Relaxed crystal structures

Ni3Ga (Pm-3m), relaxed in PBE:
{"group": "Pm-3m", "cell": {"a": 3.585}, "sites": [["Ga", "1a", 0, 0, 0], ["Ni", "3c", 0, 0.5, 0.5]]}

ScMgMn2Ni8 (P-4m2), relaxed in r2SCAN:
{"group": "P-4m2", "cell": {"a": 4.739, "c": 6.711}, "sites": [["Mg", "1a", 0, 0, 0], ["Sc", "1c", 0.5, 0.5, 0.5], ["Mn", "2g", 0, 0.5, 0.7572], ["Ni", "4j", 0.2487, 0, 0.6249], ["Ni", "4k", 0.2497, 0.5, 0.1247]]}

Mn3Ni8Cu2Ga3 (P4/mmm), relaxed in r2SCAN:
{"group": "P4/mmm", "cell": {"a": 5.408, "c": 6.403}, "sites": [["Cu", "1a", 0, 0, 0], ["Cu", "1d", 0.5, 0.5, 0.5], ["Mn", "1c", 0.5, 0.5, 0], ["Mn", "2e", 0, 0.5, 0.5], ["Ga", "1b", 0, 0, 0.5], ["Ga", "2f", 0, 0.5, 0], ["Ni", "8r", 0.247, 0.247, 0.2468]]}

Mn4Ni7Cu2Ge3 (R3m), relaxed in r2SCAN:
{"group": "R3m", "cell": {"a": 8.168, "c": 9.967}, "sites": [["Cu", "3a", 0, 0, 0], ["Cu", "3a", 0, 0, 0.247], ["Mn", "3a", 0, 0, 0.501], ["Ni", "3a", 0, 0, 0.7486], ["Ge", "9b", 0.1673, 0.8327, 0.3383], ["Mn", "9b", 0.831, 0.169, 0.171], ["Ni", "9b", 0.8342, 0.1658, 0.4224], ["Ni", "9b", 0.1643, 0.8357, 0.5871]]}

Mn4Ni7Cu2Ge3 (Cm), relaxed in r2SCAN:
{"group": "Cm", "cell": {"a": 7.514, "b": 7.546, "c": 6.747, "beta": 90.22}, "sites": [["Cu", "2a", 0, 0, 0], ["Cu", "2a", 0.2462, 0, 0.247], ["Mn", "2a", 0.4998, 0, 0.5027], ["Mn", "2a", 0.0003, 0, 0.5037], ["Mn", "4b", 0.2512, 0.2528, -0.0015], ["Ge", "2a", 0.5025, 0, -0.001], ["Ge", "4b", 0.2502, 0.2522, 0.5039], ["Ni", "2a", 0.7512, 0, 0.7487], ["Ni", "2a", 0.2508, 0, 0.7501], ["Ni", "2a", 0.7504, 0, 0.2537], ["Ni", "4b", 0.5001, 0.2493, 0.2546], ["Ni", "4b", 0.5007, 0.2503, 0.7494]]}

Mn5Ni7Cu4Ge4 (C2), relaxed in r2SCAN:
{"group": "I2", "cell": {"a": 8.648, "b": 6.423, "c": 8.8, "beta": 89.5}, "sites": [["Cu", "2a", 0, 0.25, 0], ["Ni", "2a", 0, 0.7401, 0], ["Cu", "4c", 0.3034, 0.2596, 0.9082], ["Ni", "4c", 0.6044, 0.265, 0.8058], ["Ni", "4c", 0.9026, 0.2332, 0.715], ["Ni", "4c", 0.2045, 0.2336, 0.6091], ["Cu", "2b", 0.5, -0.0171, 0], ["Mn", "2b", 0.5, 0.519, 0], ["Ge", "4c", 0.1003, -0.0115, 0.8045], ["Ge", "4c", 0.6984, 0.0146, 0.6077], ["Mn", "4c", 0.2134, -0.0163, 0.0947], ["Mn", "4c", 0.407, 0.0012, 0.7141]]}

Mn3Ni8Cu2Ga3 (Pmmm), relaxed in r2SCAN:
{"group": "Pmmm", "cell": {"a": 5.467, "b": 5.424, "c": 6.313}, "sites": [["Cu", "1a", 0, 0, 0], ["Cu", "1b", 0.5, 0, 0], ["Ga", "1e", 0, 0.5, 0], ["Mn", "1f", 0.5, 0.5, 0], ["Ga", "1c", 0, 0, 0.5], ["Mn", "1d", 0.5, 0, 0.5], ["Mn", "1g", 0, 0.5, 0.5], ["Ga", "1h", 0.5, 0.5, 0.5], ["Ni", "8A", 0.2472, 0.2466, 0.2488]]}
